Relaxed crystal structures

NaWF4 (P2/c), relaxed in r2SCAN+U:
{"group": "P2/c", "cell": {"a": 4.586, "b": 6.236, "c": 5.809, "beta": 90.12}, "sites": [["W", "2e", 0, 0.1377, 0.25], ["Na", "2f", 0.5, 0.6267, 0.25], ["F", "4g", 0.2206, 0.8884, 0.4326], ["F", "4g", 0.2451, 0.3583, 0.4166]]}

Cs3W2F9 (R3m), relaxed in r2SCAN+U:
{"group": "R3m", "cell": {"a": 6.503, "c": 22.639}, "sites": [["W", "3a", 0, 0, 0.0617], ["W", "3a", 0, 0, 0.9466], ["Cs", "3a", 0, 0, 0.6784], ["Cs", "3a", 0, 0, 0.4664], ["Cs", "3a", 0, 0, 0.2297], ["F", "9b", 0.156, 0.844, 0.0045], ["F", "9b", 0.8522, 0.1478, 0.1106], ["F", "9b", 0.8433, 0.1567, 0.9045]]}

WF3 (R-3c), relaxed in HSE06:
{"group": "R-3c", "cell": {"a": 5.463, "c": 14.559}, "sites": [["W", "6b", 0, 0, 0], ["F", "18e", 0.5942, 0, 0.25]]}
